Relaxed structures: P4/nmm SnO(001) on P-3m1 BaMg2P2(0001)

6 cells of SnO(001) on 5 of BaMg2P2(0001), with [010] along [1-100]; the film is strained by −0.8% and −4.5% in the plane and +2.3% along its normal. The learned potential PET-MAD placed the film on the substrate, for up to three pairs of terminations. DFT then relaxed up to 6 Å on each side of the interface, with the rest of the substrate held and the rest of the film rigid, and the same atoms of each slab alone.

The interface (15 Ba, 30 Mg, 60 O, 30 P and 60 Sn atoms), relaxed in r2SCAN+rVV10:
195
Lattice="0 7.5345 0 -10.8751 -3.7672 0 0 0 60.48" pbc="T T F"
Mg -8.706 -2.51 7.284
Mg -6.531 1.257 7.284
Mg -2.181 1.257 7.284
Mg -4.356 5.025 7.284
Mg -0.006 5.025 7.284
P -6.529 -1.256 7.836
P -8.704 2.511 7.836
P -4.354 2.511 7.836
P -0.004 2.511 7.836
P -2.179 6.279 7.836
Ba -10.874 -3.764 10.017
Ba -8.699 0.003 10.017
Ba -4.349 0.003 10.017
Ba -6.524 3.77 10.017
Ba -2.174 3.77 10.017
P -8.7 -2.511 12.102
P -6.525 1.256 12.102
P -2.175 1.256 12.102
P -4.35 5.023 12.102
P 0 5.023 12.102
Mg -6.525 -1.256 12.861
Mg -8.7 2.511 12.861
Mg -4.35 2.511 12.861
Mg 0 2.511 12.861
Mg -2.175 6.279 12.861
Mg -8.7 -2.511 14.718
Mg -6.525 1.256 14.718
Mg -2.175 1.256 14.718
Mg -4.35 5.023 14.718
Mg 0 5.023 14.718
P -6.525 -1.256 15.477
P -8.7 2.511 15.477
P -4.35 2.511 15.477
P 0 2.511 15.477
P -2.175 6.279 15.477
Ba -8.7 0 17.579
Ba -4.35 0 17.579
Ba 0 0 17.579
Ba -6.525 3.767 17.579
Ba -2.175 3.767 17.579
P -8.7 -2.511 19.68
P -6.525 1.256 19.68
P -2.175 1.256 19.68
P -4.35 5.023 19.68
P 0 5.023 19.68
Mg -6.525 -1.256 20.439
Mg -8.7 2.511 20.439
Mg -4.35 2.511 20.439
Mg 0 2.511 20.439
Mg -2.175 6.279 20.439
Mg -8.7 -2.511 22.297
Mg -6.525 1.256 22.297
Mg -2.175 1.256 22.297
Mg -4.35 5.023 22.297
Mg 0 5.023 22.297
P -6.525 -1.256 23.055
P -8.7 2.511 23.055
P -4.35 2.511 23.055
P 0 2.511 23.055
P -2.175 6.279 23.055
Ba -8.701 -0.005 25.16
Ba -4.349 -0.005 25.174
Ba -6.524 3.762 25.16
Ba -2.175 3.76 25.162
Ba -0.001 7.529 25.174
P -8.674 -2.521 27.305
P -6.551 1.246 27.306
P -2.174 1.25 27.344
P -4.339 5.008 27.309
P -0.011 5.008 27.31
Mg -6.5 -1.258 27.922
Mg -10.844 -1.25 27.928
Mg -8.725 2.51 27.922
Mg -4.38 2.518 27.927
Mg -2.175 6.264 27.931
Sn -5.836 -0.968 30.872
Sn -9.488 -0.935 30.882
Sn -9.402 2.8 30.872
Sn -5.75 2.834 30.883
Sn -2.182 2.872 30.907
Sn -2.181 6.549 30.895
O -9.44 -2.848 31.989
O -4.016 -0.957 32.047
O -9.427 0.948 32.034
O -5.798 0.92 31.988
O -2.181 0.91 31.979
O -5.81 4.716 32.037
O -0.347 6.577 32.047
O -7.656 -0.95 32.082
O -7.582 2.818 32.084
O -2.181 4.743 32.13
O -3.982 2.829 32.197
O -0.382 2.828 32.196
Sn -7.606 0.933 33.23
Sn -3.988 0.912 33.23
Sn -0.374 0.912 33.23
Sn -7.632 4.7 33.231
Sn -4.011 4.727 33.289
Sn -0.351 4.726 33.288
Sn -9.432 -0.947 35.848
Sn -5.807 -0.947 35.848
Sn -9.432 2.82 35.848
Sn -5.807 2.82 35.848
Sn -2.182 2.82 35.848
Sn -2.182 6.587 35.848
O -9.431 -2.831 36.996
O -9.431 0.936 36.996
O -5.806 0.936 36.996
O -2.181 0.936 36.996
O -5.806 4.703 36.996
O -2.181 4.703 36.996
O -7.619 -0.948 37.067
O -3.994 -0.948 37.067
O -7.619 2.82 37.067
O -3.994 2.82 37.067
O -0.369 2.82 37.067
O -0.369 6.587 37.067
Sn -7.619 0.935 38.217
Sn -3.994 0.935 38.217
Sn -0.369 0.935 38.217
Sn -7.619 4.702 38.217
Sn -3.994 4.702 38.217
Sn -0.369 4.702 38.217
Sn -9.432 -0.947 40.729
Sn -5.807 -0.947 40.729
Sn -9.432 2.82 40.729
Sn -5.807 2.82 40.729
Sn -2.182 2.82 40.729
Sn -2.182 6.587 40.729
O -9.431 -2.831 41.877
O -7.619 -0.948 41.948
O -3.994 -0.948 41.948
O -9.431 0.936 41.877
O -5.806 0.936 41.877
O -2.181 0.936 41.877
O -7.619 2.82 41.948
O -3.994 2.82 41.948
O -0.369 2.82 41.948
O -5.806 4.703 41.877
O -2.181 4.703 41.877
O -0.369 6.587 41.948
Sn -7.619 0.935 43.097
Sn -3.994 0.935 43.097
Sn -0.369 0.935 43.097
Sn -7.619 4.702 43.097
Sn -3.994 4.702 43.097
Sn -0.369 4.702 43.097
Sn -9.432 -0.947 45.609
Sn -5.807 -0.947 45.609
Sn -9.432 2.82 45.609
Sn -5.807 2.82 45.609
Sn -2.182 2.82 45.609
Sn -2.182 6.587 45.609
O -9.431 -2.831 46.757
O -7.619 -0.948 46.829
O -3.994 -0.948 46.829
O -9.431 0.936 46.757
O -5.806 0.936 46.757
O -2.181 0.936 46.757
O -7.619 2.82 46.829
O -3.994 2.82 46.829
O -0.369 2.82 46.829
O -5.806 4.703 46.757
O -2.181 4.703 46.757
O -0.369 6.587 46.829
Sn -7.619 0.935 47.978
Sn -3.994 0.935 47.978
Sn -0.369 0.935 47.978
Sn -7.619 4.702 47.978
Sn -3.994 4.702 47.978
Sn -0.369 4.702 47.978
Sn -9.437 -0.944 50.611
Sn -5.812 -0.944 50.611
Sn -9.437 2.823 50.611
Sn -5.812 2.823 50.611
Sn -2.187 2.823 50.611
Sn -2.187 6.59 50.611
O -9.438 -2.827 51.754
O -7.625 -0.944 51.834
O -4 -0.944 51.834
O -9.438 0.94 51.754
O -5.813 0.94 51.754
O -2.188 0.94 51.754
O -7.625 2.823 51.834
O -4 2.823 51.834
O -0.375 2.823 51.834
O -5.813 4.707 51.754
O -2.188 4.707 51.754
O -0.375 6.591 51.834
Sn -7.625 0.938 52.991
Sn -4 0.938 52.991
Sn -0.375 0.938 52.991
Sn -7.625 4.706 52.991
Sn -4 4.706 52.991
Sn -0.375 4.706 52.991

The strained slab of P4/nmm SnO(001) alone (60 O and 60 Sn atoms), relaxed in r2SCAN+rVV10:
120
Lattice="0 7.5345 0 -10.8751 -3.7672 0 0 0 35.84" pbc="T T F"
Sn -9.43 -0.963 6.881
Sn -5.805 -0.963 6.881
Sn -9.43 2.804 6.881
Sn -5.804 2.804 6.882
Sn -2.18 2.805 6.881
Sn -2.18 6.572 6.881
O -9.43 -2.847 8.03
O -9.429 0.92 8.03
O -5.805 0.921 8.03
O -2.179 0.921 8.03
O -5.804 4.688 8.03
O -2.18 4.688 8.03
O -7.617 -0.962 8.112
O -3.992 -0.962 8.112
O -7.617 2.804 8.112
O -3.992 2.805 8.111
O -0.367 2.804 8.111
O -0.367 6.572 8.112
Sn -7.617 0.921 9.257
Sn -3.992 0.921 9.256
Sn -0.367 0.921 9.256
Sn -7.617 4.688 9.256
Sn -3.992 4.688 9.257
Sn -0.367 4.688 9.256
Sn -9.425 -0.965 11.861
Sn -5.8 -0.965 11.861
Sn -9.425 2.802 11.861
Sn -5.8 2.802 11.861
Sn -2.175 2.802 11.861
Sn -2.175 6.569 11.861
O -9.425 -2.849 13.009
O -9.425 0.918 13.009
O -5.8 0.918 13.009
O -2.175 0.918 13.009
O -5.8 4.685 13.009
O -2.175 4.686 13.009
O -7.613 -0.966 13.081
O -3.988 -0.966 13.081
O -7.613 2.802 13.081
O -3.988 2.802 13.081
O -0.363 2.802 13.081
O -0.363 6.569 13.081
Sn -7.612 0.917 14.23
Sn -3.987 0.917 14.23
Sn -0.362 0.917 14.23
Sn -7.612 4.684 14.23
Sn -3.987 4.684 14.23
Sn -0.362 4.684 14.23
Sn -9.425 -0.965 16.742
Sn -5.8 -0.965 16.742
Sn -9.425 2.802 16.742
Sn -5.8 2.802 16.742
Sn -2.175 2.802 16.742
Sn -2.175 6.569 16.742
O -9.425 -2.849 17.89
O -9.425 0.918 17.89
O -5.8 0.918 17.89
O -2.175 0.918 17.89
O -5.8 4.685 17.89
O -2.175 4.686 17.89
O -7.613 -0.966 17.962
O -3.988 -0.966 17.962
O -7.613 2.802 17.962
O -3.988 2.802 17.962
O -0.363 2.802 17.962
O -0.363 6.569 17.962
Sn -7.612 0.917 19.111
Sn -3.987 0.917 19.111
Sn -0.362 0.917 19.111
Sn -7.612 4.684 19.111
Sn -3.987 4.684 19.111
Sn -0.362 4.684 19.111
Sn -9.425 -0.965 21.623
Sn -5.8 -0.965 21.623
Sn -9.425 2.802 21.623
Sn -5.8 2.802 21.623
Sn -2.175 2.802 21.623
Sn -2.175 6.569 21.623
O -9.425 -2.849 22.771
O -7.613 -0.966 22.842
O -3.988 -0.966 22.842
O -9.425 0.918 22.771
O -5.8 0.918 22.771
O -2.175 0.918 22.771
O -7.613 2.802 22.842
O -3.988 2.802 22.842
O -0.363 2.802 22.842
O -5.8 4.685 22.771
O -2.175 4.686 22.771
O -0.363 6.569 22.842
Sn -7.612 0.917 23.992
Sn -3.987 0.917 23.992
Sn -0.362 0.917 23.992
Sn -7.612 4.684 23.992
Sn -3.987 4.684 23.992
Sn -0.362 4.684 23.992
Sn -9.43 -0.962 26.625
Sn -5.805 -0.962 26.625
Sn -9.43 2.805 26.625
Sn -5.805 2.805 26.625
Sn -2.18 2.805 26.625
Sn -2.18 6.573 26.625
O -9.432 -2.845 27.768
O -7.619 -0.962 27.847
O -3.994 -0.962 27.847
O -9.432 0.922 27.768
O -5.807 0.922 27.768
O -2.182 0.922 27.768
O -7.619 2.805 27.847
O -3.994 2.805 27.847
O -0.369 2.805 27.847
O -5.807 4.689 27.768
O -2.182 4.689 27.768
O -0.369 6.573 27.847
Sn -7.618 0.92 29.005
Sn -3.993 0.92 29.005
Sn -0.368 0.92 29.005
Sn -7.618 4.688 29.005
Sn -3.993 4.688 29.005
Sn -0.368 4.688 29.005
